Relaxed structures: Cs2PbCl2At2

One point defect at a time was put into Cs2PbCl2At2: Cl vacancy; Cs vacancy; H interstitial. The perfect cell has 35 atoms. Its lattice was held, and the atoms relaxed.

A neutral Cl vacancy in Cs2PbCl2At2 (I4/mmm), 35-atom cell, spin-polarized, relaxed in r2SCAN:
{"group": "C2/m", "cell": {"a": 18.126, "b": 19.485, "c": 12.817, "beta": 135.0}, "sites": [["At", "4h", 0, 0.3301, 0.5], ["At", "8j", 0.0928, 0.167, 0.2794], ["At", "8j", 0.1989, 0.3313, 0.1044], ["Cl", "2b", 0, 0.5, 0], ["Cl", "4i", 0.0915, 0.5, 0.7969], ["Cl", "4i", 0.1038, 0, 0.814], ["Cl", "4i", 0.1952, 0, 0.5888], ["Cl", "4i", 0.2076, 0.5, 0.6213], ["Cs", "4h", 0, 0.1214, 0.5], ["Cs", "8j", 0.1078, 0.3759, 0.3106], ["Cs", "8j", 0.2132, 0.1299, 0.1037], ["Pb", "2d", 0, 0.5, 0.5], ["Pb", "4i", 0.0807, 0, 0.2435], ["Pb", "4i", 0.2031, 0.5, 0.1115]]}

A neutral Cl vacancy in Cs2PbCl2At2 (I4/mmm), 35-atom cell, spin-polarized, relaxed in PBEsol:
{"group": "C2/m", "cell": {"a": 17.888, "b": 19.121, "c": 12.649, "beta": 135.0}, "sites": [["At", "4h", 0, 0.3293, 0.5], ["At", "8j", 0.0925, 0.1687, 0.2783], ["At", "8j", 0.199, 0.3304, 0.1047], ["Cl", "2b", 0, 0.5, 0], ["Cl", "4i", 0.0929, 0.5, 0.7992], ["Cl", "4i", 0.1037, 0, 0.8118], ["Cl", "4i", 0.1933, 0, 0.5832], ["Cl", "4i", 0.2065, 0.5, 0.6185], ["Cs", "4h", 0, 0.1224, 0.5], ["Cs", "8j", 0.1069, 0.3754, 0.3095], ["Cs", "8j", 0.2127, 0.1294, 0.1035], ["Pb", "2d", 0, 0.5, 0.5], ["Pb", "4i", 0.084, 0, 0.2532], ["Pb", "4i", 0.2034, 0.5, 0.1124]]}

A neutral Cs vacancy in Cs2PbCl2At2 (I4/mmm), 35-atom cell, spin-polarized, relaxed in r2SCAN:
{"group": "I4", "cell": {"a": 12.817, "c": 19.485}, "sites": [["At", "2a", 0, 0, 0.2322], ["At", "2a", 0, 0, 0.565], ["At", "8c", 0.0995, 0.7011, 0.067], ["At", "8c", 0.1024, 0.6872, 0.7323], ["Cl", "4b", 0, 0.5, 0.4022], ["Cl", "8c", 0.0962, 0.2015, 0.4005], ["Cl", "8c", 0.1054, 0.2104, 0.9033], ["Cs", "2a", 0, 0, 0.017], ["Cs", "8c", 0.099, 0.6999, 0.5265], ["Cs", "8c", 0.1054, 0.7005, 0.2745], ["Pb", "2a", 0, 0, 0.401], ["Pb", "8c", 0.0984, 0.7015, 0.8975]]}

A neutral Cs vacancy in Cs2PbCl2At2 (I4/mmm), 35-atom cell, spin-polarized, relaxed in PBEsol:
{"group": "I4", "cell": {"a": 12.649, "c": 19.121}, "sites": [["At", "2a", 0, 0, 0.2304], ["At", "2a", 0, 0, 0.5662], ["At", "8c", 0.0988, 0.6997, 0.0676], ["At", "8c", 0.104, 0.6814, 0.7311], ["Cl", "4b", 0, 0.5, 0.4027], ["Cl", "8c", 0.0952, 0.2023, 0.4008], ["Cl", "8c", 0.1059, 0.2104, 0.9034], ["Cs", "2a", 0, 0, 0.0173], ["Cs", "8c", 0.0996, 0.7005, 0.5268], ["Cs", "8c", 0.1067, 0.701, 0.2743], ["Pb", "2a", 0, 0, 0.4007], ["Pb", "8c", 0.0984, 0.7008, 0.8976]]}

A neutral H interstitial in Cs2PbCl2At2 (I4/mmm), 35-atom cell, spin-polarized, relaxed in r2SCAN:
{"group": "I-4", "cell": {"a": 12.817, "c": 19.485}, "sites": [["At", "4e", 0, 0, 0.331], ["At", "8g", 0.1002, 0.7003, 0.8308], ["At", "8g", 0.1002, 0.7001, 0.1688], ["Cl", "4f", 0, 0.5, 0.5002], ["Cl", "8g", 0.0999, 0.2, 0.0001], ["Cl", "8g", 0.1002, 0.1995, 0.5001], ["Cs", "4e", 0, 0, 0.1261], ["Cs", "8g", 0.0991, 0.6984, 0.373], ["Cs", "8g", 0.0997, 0.7, 0.6259], ["H", "2c", 0, 0.5, 0.25], ["Pb", "2b", 0, 0, 0.5], ["Pb", "8g", 0.1003, 0.7001, 0.9996]]}

A neutral H interstitial in Cs2PbCl2At2 (I4/mmm), 35-atom cell, spin-polarized, relaxed in PBEsol:
{"group": "I-4", "cell": {"a": 12.649, "c": 19.121}, "sites": [["At", "4e", 0, 0, 0.3299], ["At", "8g", 0.0979, 0.6958, 0.1702], ["At", "8g", 0.1, 0.7002, 0.8301], ["Cl", "4f", 0, 0.5, 0.5011], ["Cl", "8g", 0.0997, 0.1999, 0.9998], ["Cl", "8g", 0.1003, 0.2, 0.5], ["Cs", "4e", 0, 0, 0.1263], ["Cs", "8g", 0.099, 0.698, 0.3729], ["Cs", "8g", 0.1002, 0.7003, 0.6262], ["H", "2c", 0, 0.5, 0.25], ["Pb", "2b", 0, 0, 0.5], ["Pb", "8g", 0.1002, 0.7, 0.9999]]}
